Relaxed structures: Ccce AuSn4(010) on Pm-3m BaZrO3(100)

2 cells of AuSn4(010) on 5 of BaZrO3(100), with [10-1] along [012]; the film is strained by +1.8% and +1.5% in the plane and −1.8% along its normal. The learned potential PET-MAD placed the film on the substrate, for up to three pairs of terminations. DFT then relaxed up to 6 Å on each side of the interface, with the rest of the substrate held and the rest of the film rigid, and the same atoms of each slab alone.

The interface (8 Au, 25 Ba, 75 O, 32 Sn and 25 Zr atoms), relaxed in r2SCAN+rVV10:
165
Lattice="4.1947 8.3894 0 -8.3894 4.1947 0 0 0 44.8" pbc="T T F"
Zr -2.099 2.093 6.925
O 0.002 2.095 6.897
O -6.289 4.192 6.898
O -2.094 4.192 6.898
Zr -6.294 6.288 6.925
O -4.192 6.289 6.897
Zr -2.099 6.288 6.925
O 0.002 6.289 6.897
Zr 2.096 6.288 6.925
O -6.289 8.387 6.898
O -2.094 8.387 6.898
O 2.101 8.387 6.898
O -4.192 10.484 6.897
Zr -2.099 10.483 6.925
O 0.002 10.484 6.897
Ba -4.197 4.192 8.832
Ba -0.002 4.192 8.832
Ba -4.197 8.387 8.832
Ba -0.002 8.387 8.832
Ba 4.193 8.387 8.832
O -2.095 2.096 8.907
O -6.29 6.29 8.907
O -2.095 6.29 8.907
O 2.1 6.291 8.907
O -2.095 10.485 8.907
Zr -2.1 2.096 11.027
O 0.001 2.095 11.018
O -6.289 4.194 11.02
O -2.094 4.194 11.02
Zr -6.294 6.291 11.027
O -4.193 6.289 11.018
Zr -2.1 6.291 11.027
O 0.001 6.289 11.018
Zr 2.095 6.291 11.027
O -6.289 8.388 11.02
O -2.094 8.388 11.02
O 2.1 8.388 11.02
O -4.193 10.484 11.018
Zr -2.1 10.486 11.027
O 0.001 10.484 11.018
Ba 0 0 13.102
O -2.097 2.097 13.102
Ba -4.195 4.195 13.102
Ba 0 4.195 13.102
O -6.292 6.292 13.102
O -2.097 6.292 13.102
O 2.097 6.292 13.102
Ba -4.195 8.389 13.102
Ba 0 8.389 13.102
O -2.097 10.487 13.102
O -4.195 2.097 15.2
Zr -2.097 2.097 15.2
O 0 2.097 15.2
O -6.292 4.195 15.2
O -2.097 4.195 15.2
O 2.097 4.195 15.2
Zr -6.292 6.292 15.2
O -4.195 6.292 15.2
Zr -2.097 6.292 15.2
O 0 6.292 15.2
Zr 2.097 6.292 15.2
O -2.097 8.389 15.2
O 2.097 8.389 15.2
O -4.195 10.487 15.2
Zr -2.097 10.487 15.2
Ba 0 0 17.297
O -2.097 2.097 17.297
Ba -4.195 4.195 17.297
Ba 0 4.195 17.297
O -6.292 6.292 17.297
O -2.097 6.292 17.297
O 2.097 6.292 17.297
Ba -4.195 8.389 17.297
Ba 0 8.389 17.297
O -2.097 10.487 17.297
O -4.195 2.097 19.395
Zr -2.097 2.097 19.395
O 0 2.097 19.395
O -6.292 4.195 19.395
O -2.097 4.195 19.395
O 2.097 4.195 19.395
Zr -6.292 6.292 19.395
O -4.195 6.292 19.395
Zr -2.097 6.292 19.395
O 0 6.292 19.395
Zr 2.097 6.292 19.395
O -2.097 8.389 19.395
O 2.097 8.389 19.395
O -4.195 10.487 19.395
Zr -2.097 10.487 19.395
O -2.071 2.121 21.528
Ba -4.202 4.197 21.474
Ba 0 4.215 21.468
O -2.134 6.24 21.467
O -6.319 6.277 21.534
O 2.092 6.296 21.453
Ba -4.195 8.407 21.474
Ba 0.001 8.376 21.47
O -2.063 10.55 21.467
Ba -4.188 12.564 21.47
O -0.009 6.274 23.51
O -2.092 8.392 23.479
O -4.188 10.492 23.499
O -4.17 2.112 23.636
Zr -2.086 2.081 23.616
O 2.088 4.192 23.555
Zr -6.305 6.325 23.635
O -4.222 6.289 23.638
Zr -2.122 6.299 23.595
Zr 2.102 6.284 23.593
O 2.096 8.401 23.551
Zr -2.075 10.483 23.611
O -0.002 2.105 23.716
O -6.279 4.228 23.687
O -2.117 4.175 23.673
Ba -0.029 8.298 25.548
Ba -4.186 12.419 25.547
Ba -4.21 4.199 25.589
Ba -0.052 4.36 25.573
O 2.09 6.318 25.59
O -2.033 6.37 25.595
Ba -4.091 8.459 25.613
O -2.181 10.421 25.602
O -2.126 1.996 25.821
O -6.251 6.466 25.843
Sn -1.993 1.781 27.95
Sn -6.46 6.751 27.987
Au -1.473 6.683 28.421
Au -8.048 4.692 28.707
Sn -2.77 4.373 28.991
Sn 0.871 5.33 28.958
Sn -0.361 9.067 28.994
Sn -4.845 10.551 29.017
Sn -5.596 3.423 29.081
Sn -3.889 7.749 29.163
Sn -0.644 0.903 31.642
Sn -6.236 7.127 31.652
Sn -2.734 3.605 31.808
Sn 0.032 5.714 31.81
Sn 0.152 9.314 31.832
Sn -6.336 3.74 31.896
Sn -2.708 7.112 31.87
Sn -4.886 9.864 31.867
Au -0.29 3.305 33.294
Au -4.486 5.404 33.3
Au 1.806 7.501 33.3
Au -2.387 9.597 33.294
Sn -2.065 1.576 34.803
Sn -4.813 2.947 34.813
Sn 1.479 5.045 34.813
Sn -2.018 5.098 34.773
Sn -6.946 5.729 34.781
Sn -0.654 7.826 34.781
Sn -4.162 7.868 34.803
Sn -4.115 11.391 34.773
Sn -1.077 1.065 37.601
Sn -5.803 3.435 37.62
Sn 0.489 5.532 37.62
Sn -3.175 7.357 37.601
Sn -2.25 4.616 37.653
Sn -6.727 6.176 37.673
Sn -0.435 8.273 37.673
Sn -4.348 10.908 37.653
Au -3.438 2.249 37.958
Au -5.535 8.541 37.958

The strained slab of Ccce AuSn4(010) alone (8 Au and 32 Sn atoms), relaxed in r2SCAN+rVV10:
40
Lattice="4.1947 8.3894 0 -8.3894 4.1947 0 0 0 22.4" pbc="T T F"
Au -7.629 4.417 6.482
Au -1.337 6.514 6.482
Sn -2.525 4.139 6.781
Sn -6.441 6.792 6.779
Sn -0.148 8.889 6.779
Sn -4.622 10.431 6.782
Sn -1.604 1.405 6.892
Sn -5.264 3.233 6.894
Sn 1.028 5.331 6.895
Sn -3.702 7.697 6.892
Sn -0.609 0.912 9.726
Sn -6.25 3.734 9.729
Sn -2.755 3.677 9.709
Sn 0.042 5.832 9.729
Sn -2.707 7.205 9.726
Sn -6.205 7.261 9.704
Sn 0.087 9.358 9.704
Sn -4.853 9.969 9.709
Au -0.284 3.37 11.205
Au -4.48 5.469 11.212
Au 1.812 7.566 11.212
Au -2.381 9.662 11.205
Sn -2.059 1.641 12.715
Sn -4.807 3.013 12.724
Sn 1.485 5.11 12.724
Sn -2.012 5.164 12.684
Sn -6.94 5.794 12.692
Sn -4.156 7.933 12.715
Sn -0.648 7.891 12.692
Sn -4.109 11.456 12.684
Sn -1.071 1.13 15.512
Sn -5.797 3.5 15.531
Sn 0.495 5.598 15.531
Sn -3.169 7.422 15.512
Sn -2.244 4.681 15.564
Sn -6.721 6.241 15.585
Sn -0.429 8.338 15.585
Sn -4.342 10.973 15.564
Au -3.432 2.315 15.869
Au -5.529 8.607 15.869

The interface (8 Au, 25 Ba, 75 O, 32 Sn and 25 Zr atoms), relaxed in r2SCAN+rVV10:
165
Lattice="4.1947 8.3894 0 -8.3894 4.1947 0 0 0 44.8" pbc="T T F"
O -2.106 2.092 6.928
O -6.301 6.287 6.928
O -2.106 6.287 6.928
O 2.089 6.287 6.928
O -2.106 10.481 6.928
Ba -8.383 4.197 7.078
Ba -4.188 4.197 7.078
Ba 0.007 4.197 7.078
Ba -4.188 8.392 7.078
Ba 0.007 8.392 7.078
Zr -2.097 2.097 8.969
O -0.001 2.091 8.995
O -6.294 4.192 8.995
O -2.1 4.192 8.995
O 2.095 4.192 8.995
Zr -6.291 6.291 8.969
O -4.196 6.285 8.995
Zr -2.097 6.291 8.969
O -0.001 6.285 8.995
Zr 2.098 6.291 8.969
O -2.1 8.387 8.995
O 2.095 8.387 8.995
O -4.196 10.48 8.995
Zr -2.097 10.486 8.969
O -0.001 10.48 8.995
Ba 0 -0.001 11.143
O -2.098 2.096 11.12
Ba -4.195 4.194 11.143
Ba 0 4.194 11.143
O -6.293 6.29 11.12
O -2.098 6.29 11.12
O 2.097 6.29 11.12
Ba -4.194 8.389 11.143
Ba 0 8.389 11.143
O -2.098 10.485 11.12
O -4.195 2.097 13.209
Zr -2.097 2.097 13.209
O 0 2.097 13.209
O -6.292 4.195 13.209
O -2.097 4.195 13.209
O 2.097 4.195 13.209
Zr -6.292 6.292 13.209
O -4.195 6.292 13.209
Zr -2.097 6.292 13.209
O 0 6.292 13.209
Zr 2.097 6.292 13.209
O -2.097 8.389 13.209
O 2.097 8.389 13.209
O -4.195 10.487 13.209
Zr -2.097 10.487 13.209
Ba 0 0 15.307
O -2.097 2.097 15.307
Ba -4.195 4.195 15.307
Ba 0 4.195 15.307
O -6.292 6.292 15.307
O -2.097 6.292 15.307
O 2.097 6.292 15.307
Ba -4.195 8.389 15.307
Ba 0 8.389 15.307
O -2.097 10.487 15.307
O -4.195 2.097 17.404
Zr -2.097 2.097 17.404
O 0 2.097 17.404
O -6.292 4.195 17.404
O -2.097 4.195 17.404
O 2.097 4.195 17.404
Zr -6.292 6.292 17.404
O -4.195 6.292 17.404
Zr -2.097 6.292 17.404
O 0 6.292 17.404
Zr 2.097 6.292 17.404
O -2.097 8.389 17.404
O 2.097 8.389 17.404
O -4.195 10.487 17.404
Zr -2.097 10.487 17.404
Ba 0 0 19.502
O -2.097 2.097 19.502
Ba -4.195 4.195 19.502
Ba 0 4.195 19.502
O -6.292 6.292 19.502
O -2.097 6.292 19.502
O 2.097 6.292 19.502
Ba -4.195 8.389 19.502
Ba 0 8.389 19.502
O -2.097 10.487 19.502
O 0 2.092 21.536
O -2.096 8.388 21.521
O -4.188 2.111 21.605
Zr -2.091 2.101 21.579
O -6.281 4.19 21.626
O -2.099 4.204 21.605
Zr -6.297 6.298 21.588
O -4.199 6.283 21.611
Zr -2.094 6.302 21.578
O -0.001 6.283 21.591
Zr 2.099 6.291 21.591
O -6.277 8.389 21.566
O 2.078 8.395 21.595
O -4.19 10.509 21.576
Zr -2.099 10.482 21.578
Ba -0.029 0.023 23.723
O -1.99 2.11 23.703
Ba -4.182 4.208 23.684
Ba 0.033 4.181 23.747
O -6.405 6.348 23.705
O 2.124 6.261 23.684
O -2.095 6.416 23.707
Ba -4.195 8.421 23.739
Ba -0.006 8.372 23.721
O -2.107 10.322 23.692
O -6.288 4.218 25.471
O 0.005 6.284 25.532
O -4.216 2.114 25.598
O -2.097 4.194 25.608
O -4.164 6.303 25.564
O 2.089 8.396 25.563
O -4.193 10.518 25.608
Zr -2.204 2.062 25.7
Zr -2.052 6.206 25.694
Zr -6.169 6.331 25.721
Zr 2.096 6.304 25.72
O -6.271 8.392 25.669
Zr -2.134 10.611 25.675
O -0.009 2.134 26.011
O -2.094 8.402 26.034
Sn 0.002 2.23 28.165
Sn -2.01 8.495 28.191
Au 0.379 7.308 28.541
Au -5.982 5.302 28.613
Sn -0.781 4.915 28.928
Sn -3.562 4.082 29.01
Sn -4.67 7.617 28.968
Sn 1.528 9.7 28.972
Sn -2.866 11.241 28.977
Sn 2.789 6.143 29.059
Sn -6.957 5.772 31.691
Sn -0.678 7.863 31.683
Sn -1.955 1.608 31.817
Sn -0.614 4.315 31.809
Sn -4.063 7.848 31.833
Sn -2.69 10.535 31.827
Sn -4.222 4.398 31.88
Sn 2.063 6.5 31.877
Au 1.852 3.984 33.311
Au -2.346 6.081 33.304
Au 3.947 8.178 33.304
Au -0.246 10.276 33.311
Sn 0.083 2.248 34.823
Sn -2.664 3.624 34.813
Sn -6.166 3.678 34.783
Sn 0.126 5.775 34.783
Sn -4.802 6.405 34.791
Sn -2.015 8.54 34.823
Sn 1.49 8.502 34.791
Sn -4.761 9.916 34.813
Sn -3.665 4.107 37.611
Sn -7.323 5.943 37.63
Sn 2.627 6.205 37.611
Sn -1.031 8.041 37.63
Sn -0.12 5.3 37.663
Sn -4.576 6.849 37.683
Sn 1.716 8.946 37.683
Sn -2.218 11.592 37.663
Au -1.301 2.93 37.968
Au -3.399 9.222 37.968
